Relaxed structures from a DFT study of an adlayer of C2H5 on Al/Rh-terminated RhAl(110)

They can include metastable forms and reference structures, such as a clean host or a free molecule. Learned potentials proposed many of the starting structures, and made any amorphous part.

A slab (Al32C8H20Rh32), relaxed in rev-vdW-DF2 with the first 32 atoms held:
92
Lattice="10.3569 0 0 -3.4523 9.7646 0 0 0 25" pbc="T T F"
Rh 0.863 1.221 6
Al 3.452 1.221 6
Rh 6.042 1.221 6
Al 8.631 1.221 6
Al 0 3.662 6
Rh 2.589 3.662 6
Al 5.178 3.662 6
Rh 7.768 3.662 6
Rh -0.863 6.103 6
Al 1.726 6.103 6
Rh 4.315 6.103 6
Al 6.905 6.103 6
Al -1.726 8.544 6
Rh 0.863 8.544 6
Al 3.452 8.544 6
Rh 6.042 8.544 6
Al 0 0 8.114
Rh 2.589 0 8.114
Al 5.178 0 8.114
Rh 7.768 0 8.114
Rh -0.863 2.441 8.114
Al 1.726 2.441 8.114
Rh 4.315 2.441 8.114
Al 6.905 2.441 8.114
Al -1.726 4.882 8.114
Rh 0.863 4.882 8.114
Al 3.452 4.882 8.114
Rh 6.042 4.882 8.114
Rh -2.589 7.324 8.114
Al 0 7.324 8.114
Rh 2.589 7.324 8.114
Al 5.179 7.324 8.114
Rh 0.883 1.206 10.181
Rh 6.064 1.204 10.184
Rh 2.568 3.676 10.181
Rh 7.745 3.677 10.183
Rh -0.841 6.087 10.184
Rh 4.335 6.088 10.181
Rh 0.84 8.56 10.183
Rh 6.021 8.558 10.181
Al 3.456 1.225 10.266
Al 8.634 1.225 10.266
Al -0.002 3.659 10.271
Al 5.177 3.659 10.271
Al 1.729 6.107 10.266
Al 6.908 6.107 10.266
Al -1.728 8.541 10.271
Al 3.45 8.541 10.271
Rh -0.863 2.439 12.245
Rh 4.313 2.44 12.245
Rh 2.589 7.321 12.245
Rh 7.766 7.322 12.245
Rh 2.598 0.007 12.404
Rh 7.773 0.01 12.405
Al 1.721 2.446 12.38
Al 6.903 2.442 12.387
Al -1.723 4.881 12.387
Rh 0.869 4.893 12.405
Al 3.459 4.879 12.379
Rh 6.051 4.889 12.404
Al -0.002 7.325 12.387
Al 5.173 7.328 12.379
Al -3.445 9.762 12.38
Al 1.729 9.763 12.387
C 2.539 0.111 14.599
C 0.978 4.88 14.6
C 5.991 4.992 14.599
C 4.43 9.757 14.6
H 1.594 0.6 14.887
H 3.342 0.797 14.906
H 8.263 0.977 14.909
H 1.749 4.149 14.89
H 5.046 5.48 14.887
H 6.793 5.677 14.907
H 1.361 5.865 14.907
H 5.203 9.027 14.89
H 5.778 0.389 15.093
H 5.291 2.975 15.092
H 7.062 3.14 15.098
H -0.696 3.556 15.095
H -1.125 5.283 15.092
H -1.613 7.86 15.092
H 0.158 8.024 15.099
H 2.759 8.428 15.092
C 6.118 3.661 15.337
C -0.322 4.564 15.336
C -0.786 8.546 15.337
C 3.131 9.437 15.336
H 6.112 3.819 16.433
H -0.174 4.616 16.432
H -0.794 8.704 16.433
H 3.279 9.486 16.432

A slab (Al32C8H20Rh32), relaxed in rev-vdW-DF2 with the first 32 atoms held:
92
Lattice="10.3569 0 0 -3.4523 9.7646 0 0 0 25" pbc="T T F"
Rh 0.863 1.221 6
Al 3.452 1.221 6
Rh 6.042 1.221 6
Al 8.631 1.221 6
Al 0 3.662 6
Rh 2.589 3.662 6
Al 5.178 3.662 6
Rh 7.768 3.662 6
Rh -0.863 6.103 6
Al 1.726 6.103 6
Rh 4.315 6.103 6
Al 6.905 6.103 6
Al -1.726 8.544 6
Rh 0.863 8.544 6
Al 3.452 8.544 6
Rh 6.042 8.544 6
Al 0 0 8.114
Rh 2.589 0 8.114
Al 5.178 0 8.114
Rh 7.768 0 8.114
Rh -0.863 2.441 8.114
Al 1.726 2.441 8.114
Rh 4.315 2.441 8.114
Al 6.905 2.441 8.114
Al -1.726 4.882 8.114
Rh 0.863 4.882 8.114
Al 3.452 4.882 8.114
Rh 6.042 4.882 8.114
Rh -2.589 7.324 8.114
Al 0 7.324 8.114
Rh 2.589 7.324 8.114
Al 5.179 7.324 8.114
Rh 0.862 1.222 10.189
Rh 6.044 1.219 10.186
Rh 2.592 3.66 10.185
Rh 7.766 3.663 10.189
Rh -0.86 6.101 10.186
Rh 4.314 6.104 10.189
Rh 0.862 8.546 10.189
Rh 6.044 8.543 10.185
Al 3.454 1.223 10.265
Al 8.629 1.218 10.262
Al 0.002 3.664 10.265
Al 5.177 3.659 10.262
Al 1.724 6.1 10.262
Al 6.907 6.106 10.265
Al -1.728 8.541 10.262
Al 3.454 8.547 10.265
Rh 9.489 2.44 12.255
Rh 6.037 4.881 12.255
Rh 2.584 7.322 12.255
Rh -0.868 9.764 12.255
Al 5.197 0.023 12.377
Rh 7.771 0.004 12.38
Rh 4.32 2.447 12.38
Al 6.89 2.421 12.378
Al 1.745 2.464 12.376
Al -1.708 4.905 12.377
Rh 0.867 4.887 12.38
Al 3.437 4.862 12.377
Rh -2.585 7.329 12.38
Al -0.015 7.303 12.378
Al 5.197 7.346 12.376
Al 6.889 9.745 12.377
C 7.857 0.025 14.581
C 4.393 2.482 14.581
C 0.956 4.906 14.581
C -2.512 7.366 14.581
H 8.853 0.376 14.889
H 7.159 0.813 14.905
H 5.381 2.856 14.889
H 3.677 3.254 14.9
H 1.955 5.252 14.889
H 0.263 5.697 14.906
H -1.525 7.742 14.889
H 7.127 8.138 14.9
H 3.103 0.755 15.017
H -0.376 3.21 15.013
H 6.558 5.638 15.019
H 3.079 8.088 15.013
H 4.833 0.387 15.089
H 1.344 2.8 15.085
H 8.289 5.273 15.09
H 4.802 7.686 15.086
C 4.085 1.17 15.301
C 0.615 3.601 15.298
C 7.539 6.055 15.303
C 4.069 8.484 15.299
H 4.083 1.321 16.398
H 0.617 3.75 16.396
H 7.537 6.207 16.399
H 4.068 8.633 16.396

A slab (Al32C10H25Rh32), relaxed in rev-vdW-DF2 with the first 32 atoms held:
99
Lattice="10.3569 0 0 -3.4523 9.7646 0 0 0 25" pbc="T T F"
Rh 0.863 1.221 6
Al 3.452 1.221 6
Rh 6.042 1.221 6
Al 8.631 1.221 6
Al 0 3.662 6
Rh 2.589 3.662 6
Al 5.178 3.662 6
Rh 7.768 3.662 6
Rh -0.863 6.103 6
Al 1.726 6.103 6
Rh 4.315 6.103 6
Al 6.905 6.103 6
Al -1.726 8.544 6
Rh 0.863 8.544 6
Al 3.452 8.544 6
Rh 6.042 8.544 6
Al 0 0 8.114
Rh 2.589 0 8.114
Al 5.178 0 8.114
Rh 7.768 0 8.114
Rh -0.863 2.441 8.114
Al 1.726 2.441 8.114
Rh 4.315 2.441 8.114
Al 6.905 2.441 8.114
Al -1.726 4.882 8.114
Rh 0.863 4.882 8.114
Al 3.452 4.882 8.114
Rh 6.042 4.882 8.114
Rh -2.589 7.324 8.114
Al 0 7.324 8.114
Rh 2.589 7.324 8.114
Al 5.179 7.324 8.114
Rh 0.859 1.222 10.182
Rh 6.042 1.225 10.181
Rh 2.594 3.662 10.187
Rh 7.741 3.681 10.19
Rh -0.854 6.095 10.182
Rh 4.339 6.088 10.194
Rh 0.861 8.545 10.181
Rh 6.043 8.542 10.192
Al 3.452 1.224 10.25
Al 8.623 1.22 10.263
Al -0.006 3.663 10.264
Al 5.177 3.662 10.301
Al 1.731 6.097 10.262
Al 6.911 6.112 10.304
Al -1.728 8.542 10.253
Al 3.457 8.539 10.265
Rh 2.579 0.013 12.235
Rh 9.473 2.437 12.249
Al 5.192 0.01 12.342
Rh 2.579 7.312 12.251
Al 10.321 0.004 12.384
Rh 4.28 2.391 12.382
Al 6.881 2.43 12.37
Al 1.719 2.465 12.356
Al -1.727 4.907 12.363
Rh 0.849 4.877 12.388
Al 3.445 4.862 12.371
Rh 6.049 4.899 12.436
Al -0.002 7.301 12.36
Al 5.208 7.338 12.382
Rh -2.539 7.41 12.378
Rh 4.292 9.742 12.392
C -1.933 7.492 14.505
C 4.22 2.178 14.561
C 0.949 4.799 14.585
C 6.13 4.926 14.61
C 4.067 9.755 14.582
H -0.878 7.772 14.682
H 2.775 0.533 14.772
H -2.022 6.453 14.847
H 6.786 0.765 14.855
H 5.233 2.404 14.914
H 3.584 3.01 14.9
H 5.14 4.582 14.938
H 1.93 5.186 14.903
H 0.215 5.542 14.932
H 6.228 5.979 14.901
H 2.719 8.038 14.877
H 4.46 0.049 15.04
H 8.486 0.346 14.967
H 1.442 2.698 15.023
H -0.296 3.027 14.971
H 7.179 3.035 15.048
H 8.233 4.448 15.027
H 4.424 7.649 15.122
H -2.703 9.459 15.122
C 3.742 0.873 15.188
C 0.677 3.457 15.264
C 7.217 4.111 15.297
H 6.485 8.14 15.298
C 3.673 8.443 15.262
C -2.806 8.392 15.38
H 3.604 0.984 16.282
H 0.679 3.568 16.366
H 7.137 4.188 16.398
H -2.524 8.287 16.446
H 3.555 8.588 16.354

A slab (Al32C10H25Rh32), relaxed in rev-vdW-DF2 with the first 32 atoms held:
99
Lattice="10.3569 0 0 -3.4523 9.7646 0 0 0 25" pbc="T T F"
Rh 0.863 1.221 6
Al 3.452 1.221 6
Rh 6.042 1.221 6
Al 8.631 1.221 6
Al 0 3.662 6
Rh 2.589 3.662 6
Al 5.178 3.662 6
Rh 7.768 3.662 6
Rh -0.863 6.103 6
Al 1.726 6.103 6
Rh 4.315 6.103 6
Al 6.905 6.103 6
Al -1.726 8.544 6
Rh 0.863 8.544 6
Al 3.452 8.544 6
Rh 6.042 8.544 6
Al 0 0 8.114
Rh 2.589 0 8.114
Al 5.178 0 8.114
Rh 7.768 0 8.114
Rh -0.863 2.441 8.114
Al 1.726 2.441 8.114
Rh 4.315 2.441 8.114
Al 6.905 2.441 8.114
Al -1.726 4.882 8.114
Rh 0.863 4.882 8.114
Al 3.452 4.882 8.114
Rh 6.042 4.882 8.114
Rh -2.589 7.324 8.114
Al 0 7.324 8.114
Rh 2.589 7.324 8.114
Al 5.179 7.324 8.114
Rh 0.869 1.222 10.191
Al 3.451 1.223 10.239
Rh 6.041 1.227 10.19
Rh 2.574 3.669 10.181
Rh 7.745 3.677 10.197
Rh -0.858 6.094 10.183
Rh 4.339 6.091 10.184
Rh 0.866 8.542 10.174
Rh 6.048 8.54 10.191
Al 8.632 1.222 10.271
Al -0.004 3.66 10.269
Al 5.174 3.65 10.296
Al 1.73 6.102 10.251
Al 6.91 6.1 10.303
Al -1.729 8.536 10.252
Al 3.463 8.545 10.262
Rh 2.602 7.314 12.237
Rh -0.848 9.739 12.224
Rh 4.267 2.334 12.332
Rh -0.853 2.438 12.262
Al 3.472 4.865 12.322
Al 6.882 2.412 12.398
Al 1.745 2.472 12.418
Rh 6.045 4.85 12.416
Al -1.708 4.892 12.376
Rh 0.893 4.906 12.377
Al -0.002 7.299 12.357
Al 5.212 7.332 12.376
Rh -2.553 7.367 12.384
Rh 4.338 9.749 12.393
Al 1.77 9.752 12.353
Al 6.904 9.76 12.386
C 3.32 2.321 14.356
H 2.24 2.57 14.505
C 5.601 5.09 14.546
C -2.079 7.329 14.537
C 7.584 0.172 14.58
C 1.06 5.066 14.567
H 3.082 0.18 14.787
H 6.964 1.047 14.828
H 3.823 3.194 14.796
H 2.087 4.787 14.848
H 4.515 5.089 14.752
H 5.948 6.095 14.825
H -1.002 7.449 14.755
H 8.594 0.422 14.938
H 0.971 6.126 14.85
H 8.024 6.308 14.853
H 2.574 8.441 15.009
H 0.096 3.165 15.13
H -2.598 9.378 15.137
H 4.661 0.839 15.249
C 3.587 1.071 15.2
H 5.918 3.033 15.228
H -0.967 4.571 15.223
H 4.215 7.822 15.183
H 7.373 4.038 15.286
H 6.415 8.23 15.262
C 3.592 8.717 15.33
C 6.283 4.052 15.432
C 0.069 4.238 15.382
C -2.855 8.335 15.385
H 3.223 1.207 16.236
H 3.555 8.918 16.419
H 0.281 4.338 16.465
H 6.097 4.264 16.503
H -2.63 8.19 16.46

A slab (Al32C10H25Rh32), relaxed in rev-vdW-DF2 with the first 32 atoms held:
99
Lattice="10.3569 0 0 -3.4523 9.7646 0 0 0 25" pbc="T T F"
Rh 0.863 1.221 6
Al 3.452 1.221 6
Rh 6.042 1.221 6
Al 8.631 1.221 6
Al 0 3.662 6
Rh 2.589 3.662 6
Al 5.178 3.662 6
Rh 7.768 3.662 6
Rh -0.863 6.103 6
Al 1.726 6.103 6
Rh 4.315 6.103 6
Al 6.905 6.103 6
Al -1.726 8.544 6
Rh 0.863 8.544 6
Al 3.452 8.544 6
Rh 6.042 8.544 6
Al 0 0 8.114
Rh 2.589 0 8.114
Al 5.178 0 8.114
Rh 7.768 0 8.114
Rh -0.863 2.441 8.114
Al 1.726 2.441 8.114
Rh 4.315 2.441 8.114
Al 6.905 2.441 8.114
Al -1.726 4.882 8.114
Rh 0.863 4.882 8.114
Al 3.452 4.882 8.114
Rh 6.042 4.882 8.114
Rh -2.589 7.324 8.114
Al 0 7.324 8.114
Rh 2.589 7.324 8.114
Al 5.179 7.324 8.114
Rh 0.869 1.222 10.192
Al 3.45 1.223 10.239
Rh 6.039 1.228 10.19
Rh 2.572 3.671 10.182
Rh 7.744 3.677 10.198
Rh -0.861 6.096 10.182
Rh 4.337 6.092 10.184
Rh 0.866 8.542 10.173
Rh 6.048 8.541 10.191
Al 8.631 1.221 10.271
Al -0.005 3.661 10.268
Al 5.172 3.65 10.296
Al 1.729 6.103 10.251
Al 6.908 6.098 10.303
Al -1.729 8.536 10.252
Al 3.463 8.546 10.262
Rh 2.604 7.314 12.236
Rh -0.846 9.735 12.225
Rh 4.265 2.332 12.33
Rh -0.853 2.438 12.26
Al 3.473 4.867 12.325
Al 6.88 2.409 12.399
Al 1.745 2.472 12.418
Rh 6.045 4.845 12.411
Al -1.708 4.893 12.375
Rh 0.892 4.905 12.376
Al 0.001 7.298 12.356
Al 5.211 7.334 12.375
Rh -2.553 7.361 12.388
Al -3.45 9.758 12.385
Al 1.771 9.751 12.353
Rh 4.343 9.751 12.39
C 3.276 2.331 14.343
H 2.193 2.575 14.484
C 5.499 5.143 14.513
C 7.552 0.244 14.569
C 0.991 5.073 14.569
C -2.152 7.347 14.552
H 4.406 5.131 14.694
H 3.055 0.189 14.787
H 6.945 1.136 14.797
H 3.766 3.211 14.783
H 5.816 6.161 14.786
H -1.079 7.452 14.786
H 8.562 0.483 14.93
H 2.012 4.795 14.869
H 0.894 6.132 14.855
H 7.926 6.332 14.867
H 2.505 8.559 15.027
H 0.021 3.169 15.106
H -2.649 9.407 15.132
C 3.542 1.09 15.201
H 5.84 3.109 15.249
H -1.05 4.569 15.174
H 4.13 7.903 15.205
H 6.341 8.284 15.231
H 4.618 0.872 15.269
H 7.265 4.152 15.342
C 3.531 8.816 15.34
C 6.17 4.14 15.447
C -0.016 4.241 15.359
C -2.93 8.369 15.378
H 3.16 1.23 16.23
H 0.165 4.341 16.447
H 3.501 9.036 16.425
H 5.938 4.369 16.505
H -2.733 8.226 16.459

A slab (Al32C10H25Rh32), relaxed in rev-vdW-DF2 with the first 32 atoms held:
99
Lattice="10.3569 0 0 -3.4523 9.7646 0 0 0 25" pbc="T T F"
Rh 0.863 1.221 6
Al 3.452 1.221 6
Rh 6.042 1.221 6
Al 8.631 1.221 6
Al 0 3.662 6
Rh 2.589 3.662 6
Al 5.178 3.662 6
Rh 7.768 3.662 6
Rh -0.863 6.103 6
Al 1.726 6.103 6
Rh 4.315 6.103 6
Al 6.905 6.103 6
Al -1.726 8.544 6
Rh 0.863 8.544 6
Al 3.452 8.544 6
Rh 6.042 8.544 6
Al 0 0 8.114
Rh 2.589 0 8.114
Al 5.178 0 8.114
Rh 7.768 0 8.114
Rh -0.863 2.441 8.114
Al 1.726 2.441 8.114
Rh 4.315 2.441 8.114
Al 6.905 2.441 8.114
Al -1.726 4.882 8.114
Rh 0.863 4.882 8.114
Al 3.452 4.882 8.114
Rh 6.042 4.882 8.114
Rh -2.589 7.324 8.114
Al 0 7.324 8.114
Rh 2.589 7.324 8.114
Al 5.179 7.324 8.114
Rh 0.863 1.219 10.181
Al 3.456 1.223 10.249
Rh 6.044 1.224 10.184
Rh 2.597 3.658 10.184
Rh 7.745 3.68 10.194
Rh -0.867 6.102 10.196
Rh 4.341 6.083 10.19
Rh 0.865 8.541 10.18
Rh 6.03 8.553 10.18
Al 8.625 1.226 10.26
Al -0.006 3.663 10.268
Al 5.18 3.661 10.302
Al 1.726 6.093 10.263
Al 6.912 6.113 10.306
Al -1.73 8.541 10.251
Al 3.454 8.541 10.259
Rh 2.596 0.003 12.229
Rh 9.485 2.429 12.249
Rh 2.59 7.308 12.247
Al 5.199 0.004 12.346
Al 5.203 7.333 12.346
Rh 4.285 2.387 12.384
Al 6.891 2.433 12.368
Al 1.725 2.46 12.355
Al -1.723 4.91 12.397
Rh 0.861 4.875 12.391
Al 3.445 4.852 12.368
Rh 6.045 4.904 12.437
Al 0.013 7.303 12.375
Rh -2.526 7.402 12.372
Rh 4.305 9.738 12.385
Al 6.877 9.754 12.373
C -2.777 8.117 14.461
C 4.234 2.182 14.564
C 1.151 4.739 14.573
C 6.208 4.863 14.607
H -2.783 9.215 14.619
C 4.172 9.694 14.582
H 2.769 0.557 14.814
H 6.582 7.79 14.788
H 6.912 0.717 14.874
H 5.256 2.392 14.901
H 3.616 3.023 14.911
H 5.216 4.532 14.941
H 2.177 5.036 14.85
H 0.507 5.548 14.948
H 6.332 5.909 14.911
H 2.793 8 14.87
H 4.453 0.051 15.037
H 8.603 0.258 14.961
H 1.471 2.6 14.987
H 7.239 2.951 15.008
H -0.225 3.089 15.037
H 8.306 4.355 14.997
H 4.494 7.575 15.099
C 3.75 0.885 15.204
H -0.708 7.906 15.163
C 0.796 3.427 15.271
C 7.288 4.024 15.271
H -1.683 6.434 15.337
C 3.758 8.383 15.25
C -1.716 7.53 15.395
H 3.644 1 16.301
H 3.653 8.518 16.345
H 0.879 3.533 16.37
H 7.219 4.084 16.375
H -1.935 7.799 16.447

A slab (Al32C12H30Rh32), relaxed in rev-vdW-DF2 with the first 32 atoms held:
106
Lattice="10.3569 0 0 -3.4523 9.7646 0 0 0 25" pbc="T T F"
Rh 0.863 1.221 6
Al 3.452 1.221 6
Rh 6.042 1.221 6
Al 8.631 1.221 6
Al 0 3.662 6
Rh 2.589 3.662 6
Al 5.178 3.662 6
Rh 7.768 3.662 6
Rh -0.863 6.103 6
Al 1.726 6.103 6
Rh 4.315 6.103 6
Al 6.905 6.103 6
Al -1.726 8.544 6
Rh 0.863 8.544 6
Al 3.452 8.544 6
Rh 6.042 8.544 6
Al 0 0 8.114
Rh 2.589 0 8.114
Al 5.178 0 8.114
Rh 7.768 0 8.114
Rh -0.863 2.441 8.114
Al 1.726 2.441 8.114
Rh 4.315 2.441 8.114
Al 6.905 2.441 8.114
Al -1.726 4.882 8.114
Rh 0.863 4.882 8.114
Al 3.452 4.882 8.114
Rh 6.042 4.882 8.114
Rh -2.589 7.324 8.114
Al 0 7.324 8.114
Rh 2.589 7.324 8.114
Al 5.179 7.324 8.114
Rh 0.865 1.223 10.187
Rh 6.009 1.239 10.181
Al 8.629 1.214 10.243
Rh 7.8 3.643 10.178
Rh 2.574 3.665 10.189
Al 5.176 3.667 10.249
Rh -0.864 6.108 10.191
Rh 4.306 6.111 10.179
Al 6.907 6.093 10.245
Rh 0.853 8.549 10.213
Rh 6.064 8.529 10.183
Al 3.442 8.55 10.248
Al 3.446 1.226 10.303
Al 0.006 3.661 10.293
Al 1.725 6.12 10.3
Al -1.724 8.538 10.295
Rh 7.753 0.017 12.213
Rh 6.039 4.882 12.217
Al -1.705 4.863 12.337
Al 3.431 4.897 12.323
Al -3.438 9.743 12.335
Al 5.161 0.041 12.401
Al 1.727 2.437 12.373
Al 6.896 2.447 12.352
Rh 9.466 2.369 12.388
Rh 4.344 2.519 12.399
Rh 0.878 4.88 12.41
Rh 7.724 7.242 12.393
Al 0 7.319 12.387
Al 5.158 7.328 12.355
Rh 2.622 7.408 12.363
Rh -0.87 9.752 12.412
C 3.725 7.141 14.317
H 4.783 7.494 14.422
C 2.153 0.247 14.533
C 0.487 5.167 14.548
H 3.817 6.064 14.537
C 9.415 2.103 14.557
C 4.536 2.803 14.567
C 7.567 7.005 14.566
H 7.977 0.453 14.717
H 2.015 1.312 14.775
H 4.425 3.87 14.808
H -0.494 4.727 14.771
H 6.144 5.338 14.761
H 0.401 6.239 14.788
H -2.249 9.521 14.772
H 0.065 2.326 14.929
H 8.775 2.933 14.888
H 6.896 7.817 14.885
H 3.641 2.3 14.952
H 6.681 2.845 14.999
H -1.793 7.259 14.95
H 5.974 1.223 15.065
H 7.829 4.888 15.075
H 6.193 9.749 15.075
H 4.218 0.12 15.246
C 8.916 0.804 15.178
C 7.094 5.7 15.195
C 5.776 2.283 15.28
H 1.634 3.458 15.303
H -0.102 8.346 15.277
H 2.933 8.899 15.35
H 2.517 4.984 15.361
C -0.216 9.43 15.428
C 1.52 4.539 15.472
H 1.94 7.446 15.528
C 2.972 7.809 15.466
H 8.727 0.923 16.264
H 6.931 5.819 16.285
H 5.675 2.377 16.38
H 3.463 7.59 16.433
H 1.222 4.673 16.53
H -0.466 9.588 16.496

A slab (Al32C12H30Rh32), relaxed in rev-vdW-DF2 with the first 32 atoms held:
106
Lattice="10.3569 0 0 -3.4523 9.7646 0 0 0 25" pbc="T T F"
Rh 0.863 1.221 6
Al 3.452 1.221 6
Rh 6.042 1.221 6
Al 8.631 1.221 6
Al 0 3.662 6
Rh 2.589 3.662 6
Al 5.178 3.662 6
Rh 7.768 3.662 6
Rh -0.863 6.103 6
Al 1.726 6.103 6
Rh 4.315 6.103 6
Al 6.905 6.103 6
Al -1.726 8.544 6
Rh 0.863 8.544 6
Al 3.452 8.544 6
Rh 6.042 8.544 6
Al 0 0 8.114
Rh 2.589 0 8.114
Al 5.178 0 8.114
Rh 7.768 0 8.114
Rh -0.863 2.441 8.114
Al 1.726 2.441 8.114
Rh 4.315 2.441 8.114
Al 6.905 2.441 8.114
Al -1.726 4.882 8.114
Rh 0.863 4.882 8.114
Al 3.452 4.882 8.114
Rh 6.042 4.882 8.114
Rh -2.589 7.324 8.114
Al 0 7.324 8.114
Rh 2.589 7.324 8.114
Al 5.179 7.324 8.114
Rh 0.871 1.217 10.174
Al 3.454 1.229 10.245
Rh 6.039 1.223 10.186
Al 8.629 1.217 10.246
Rh 2.555 3.683 10.185
Rh 7.771 3.667 10.197
Rh -0.873 6.108 10.211
Rh 4.323 6.096 10.175
Rh 0.868 8.534 10.192
Rh 6.055 8.535 10.182
Al -0.018 3.66 10.3
Al 5.175 3.668 10.256
Al 1.719 6.109 10.299
Al 6.912 6.102 10.301
Al -1.713 8.542 10.291
Al 3.453 8.538 10.254
Rh 4.302 2.461 12.239
Rh 4.32 9.748 12.24
Al 1.683 2.452 12.342
Al 3.435 4.899 12.337
Al 5.182 7.296 12.325
Al -3.402 9.763 12.314
Rh 2.657 0.086 12.373
Rh 9.425 2.344 12.379
Al 6.892 2.46 12.358
Rh 6.005 4.847 12.396
Rh 0.847 4.861 12.427
Al 8.61 4.872 12.403
Al 0.011 7.339 12.397
Rh -2.568 7.358 12.415
Rh 2.618 7.36 12.38
Al 1.738 9.744 12.352
C 2.822 0.42 14.531
C 9.501 1.759 14.499
C 3.194 7.186 14.499
C 7.391 7.818 14.523
H 4.916 9.628 14.511
H 3.92 2.329 14.586
C 5.696 4.793 14.565
C 0.68 4.909 14.599
H 0.144 1.373 14.747
H 4.267 7.353 14.697
H -2.819 8.889 14.729
H 4.634 4.626 14.799
H 3.017 6.137 14.763
H 6.335 7.619 14.763
H 1.837 0.778 14.865
H -0.357 4.667 14.869
H 5.923 5.814 14.888
H 0.846 5.954 14.889
H -0.517 9.177 14.949
H 4.902 0.908 14.999
H -0.92 2.744 14.982
C 8.464 0.809 15.089
C 3.896 1.342 15.093
H 7.466 1.262 15.133
H 1.468 2.941 15.148
H 6.201 2.767 15.177
H 7.592 3.866 15.182
H 2.682 4.226 15.183
H 8.145 5.934 15.332
H -1.01 7.23 15.306
H 1.321 7.995 15.312
H 2.676 9.138 15.317
C 6.512 3.8 15.38
C 1.622 4.005 15.378
C 2.409 8.082 15.448
C -2.077 7.015 15.463
H 8.734 0.504 16.12
H 3.734 1.551 16.17
H 6.365 3.972 16.465
H 1.466 4.123 16.469
H -2.309 7.254 16.52
H 2.631 7.817 16.501

A slab (Al32C12H30Rh32), relaxed in rev-vdW-DF2 with the first 32 atoms held:
106
Lattice="10.3569 0 0 -3.4523 9.7646 0 0 0 25" pbc="T T F"
Rh 0.863 1.221 6
Al 3.452 1.221 6
Rh 6.042 1.221 6
Al 8.631 1.221 6
Al 0 3.662 6
Rh 2.589 3.662 6
Al 5.178 3.662 6
Rh 7.768 3.662 6
Rh -0.863 6.103 6
Al 1.726 6.103 6
Rh 4.315 6.103 6
Al 6.905 6.103 6
Al -1.726 8.544 6
Rh 0.863 8.544 6
Al 3.452 8.544 6
Rh 6.042 8.544 6
Al 0 0 8.114
Rh 2.589 0 8.114
Al 5.178 0 8.114
Rh 7.768 0 8.114
Rh -0.863 2.441 8.114
Al 1.726 2.441 8.114
Rh 4.315 2.441 8.114
Al 6.905 2.441 8.114
Al -1.726 4.882 8.114
Rh 0.863 4.882 8.114
Al 3.452 4.882 8.114
Rh 6.042 4.882 8.114
Rh -2.589 7.324 8.114
Al 0 7.324 8.114
Rh 2.589 7.324 8.114
Al 5.179 7.324 8.114
Rh 0.874 1.215 10.2
Rh 6.006 1.241 10.177
Al 8.632 1.214 10.246
Rh 7.798 3.646 10.176
Rh 2.57 3.667 10.192
Al 5.175 3.668 10.249
Rh -0.867 6.112 10.188
Rh 4.31 6.108 10.177
Al 6.906 6.095 10.247
Rh 0.868 8.536 10.201
Al 3.448 8.549 10.243
Rh 6.062 8.532 10.187
Al 3.441 1.224 10.306
Al 0.006 3.659 10.298
Al 1.728 6.114 10.293
Al -1.724 8.544 10.3
Rh 7.744 0.021 12.213
Rh 6.032 4.885 12.221
Al 6.889 2.452 12.349
Al -1.71 4.866 12.334
Al 3.425 4.898 12.325
Rh 2.574 0.006 12.415
Al 5.157 0.035 12.368
Al 1.715 2.442 12.398
Rh 9.447 2.378 12.393
Rh 4.339 2.519 12.394
Rh 0.865 4.892 12.411
Rh 7.713 7.245 12.397
Al -0.005 7.33 12.361
Al 5.15 7.332 12.354
Rh 2.615 7.409 12.351
Al -3.437 9.748 12.368
C 3.649 7.175 14.338
C 0.444 5.171 14.545
H 4.699 7.543 14.455
C -0.341 9.447 14.52
C 9.332 2.119 14.561
C 4.459 2.811 14.566
H 3.745 6.102 14.571
C 7.547 6.975 14.564
H 4.09 0.142 14.72
H 7.892 0.472 14.711
H 6.107 5.312 14.7
H -0.204 8.374 14.736
H 4.364 3.879 14.806
H -0.538 4.728 14.757
H 0.351 6.241 14.789
H 3.542 2.329 14.92
H -0.025 2.353 14.942
H 8.674 2.933 14.9
H 6.883 7.787 14.895
H 7.782 4.847 15.046
H -1.813 7.209 14.963
H 6.117 9.751 14.996
H 5.822 1.188 15.131
H 6.593 2.781 15.051
C 8.848 0.802 15.155
C 7.051 5.662 15.162
H 1.887 1.311 15.33
C 5.66 2.26 15.318
H 1.586 3.463 15.3
H 2.831 8.94 15.338
H 2.464 4.992 15.382
H -2.316 9.476 15.441
C 2.092 0.244 15.5
C 1.468 4.542 15.477
H 1.82 7.495 15.487
C 2.858 7.85 15.458
H 6.86 5.763 16.25
H 8.694 0.883 16.251
H 5.531 2.379 16.413
H 3.314 7.632 16.443
H 2.459 0.144 16.541
H 1.156 4.667 16.532
